Relaxed crystal structures

Li3MnFe2O6 (C2/m), relaxed in r2SCAN+U:
{"group": "C2/m", "cell": {"a": 12.67, "b": 2.99, "c": 5.953, "beta": 103.81}, "sites": [["Li", "2a", 0, 0, 0], ["Li", "4i", 0.3371, 0, 0.6717], ["Mn", "2c", 0, 0, 0.5], ["Fe", "4i", 0.3368, 0, 0.1622], ["O", "4i", 0.1559, 0, 0.5924], ["O", "4i", 0.1718, 0, 0.076], ["O", "4i", 0.4963, 0, 0.2566]]}

YMnO3 (P63/mmc), relaxed in r2SCAN+U:
{"group": "P6_3/mmc", "cell": {"a": 3.582, "c": 11.254}, "sites": [["Y", "2a", 0, 0, 0], ["Mn", "2c", "1/3", "2/3", 0.25], ["O", "2b", 0, 0, 0.25], ["O", "4f", "1/3", "2/3", 0.0846]]}

ZnMnO2 (P3m1), relaxed in r2SCAN+U:
{"group": "P3m1", "cell": {"a": 3.285, "c": 5.374}, "sites": [["Mn", "1b", "1/3", "2/3", 0], ["O", "1b", "1/3", "2/3", 0.386], ["Zn", "1c", "2/3", "1/3", 0.4995], ["O", "1c", "2/3", "1/3", 0.8654]]}

LiMn2FeO4 (I-42m), relaxed in r2SCAN+U:
{"group": "I-42m", "cell": {"a": 4.641, "c": 9.024}, "sites": [["Fe", "2a", 0, 0, 0], ["Li", "2b", 0, 0, 0.5], ["Mn", "4d", 0, 0.5, 0.25], ["O", "8i", 0.2388, 0.2388, 0.1182]]}

MnFe2O4 (I-4), relaxed in r2SCAN+U:
{"group": "I-4", "cell": {"a": 4.728, "c": 8.729}, "sites": [["Mn", "2a", 0, 0, 0], ["Fe", "2b", 0, 0, 0.5], ["Fe", "2c", 0, 0.5, 0.25], ["O", "8g", 0.233, 0.2981, 0.1162]]}

NaMn2FeO4 (I-42m), relaxed in r2SCAN+U:
{"group": "I-42m", "cell": {"a": 4.922, "c": 8.717}, "sites": [["Fe", "2a", 0, 0, 0], ["Na", "2b", 0, 0, 0.5], ["Mn", "4d", 0, 0.5, 0.25], ["O", "8i", 0.2179, 0.2179, 0.1298]]}

LiMnFeO3 (C2221), relaxed in r2SCAN+U:
{"group": "C222_1", "cell": {"a": 13.448, "b": 4.584, "c": 4.581}, "sites": [["Li", "4a", 0.0781, 0, 0], ["Fe", "4a", 0.4206, 0, 0], ["Mn", "4a", 0.7483, 0, 0], ["O", "4b", 0, 0.7301, 0.25], ["O", "8c", 0.8399, 0.2583, 0.2358]]}

LiMn2FeO4 (Pmn21), relaxed in r2SCAN+U:
{"group": "Pmn2_1", "cell": {"a": 6.588, "b": 5.631, "c": 5.25}, "sites": [["Mn", "4b", 0.2488, 0.3246, 0], ["Fe", "2a", 0, 0.832, 0.0002], ["Li", "2a", 0, 0.1659, 0.4983], ["O", "4b", 0.2612, 0.3283, 0.3895], ["O", "2a", 0, 0.8379, 0.3603], ["O", "2a", 0, 0.1461, 0.877]]}
